Relaxed crystal structures

PrRhI (P4/nmm), relaxed in r2SCAN+D4:
{"group": "P4/nmm", "origin": 2, "cell": {"a": 4.032, "c": 10.788}, "sites": [["Rh", "2a", 0.75, 0.25, 0], ["Pr", "2c", 0.25, 0.25, 0.1861], ["I", "2c", 0.25, 0.25, 0.6485]]}
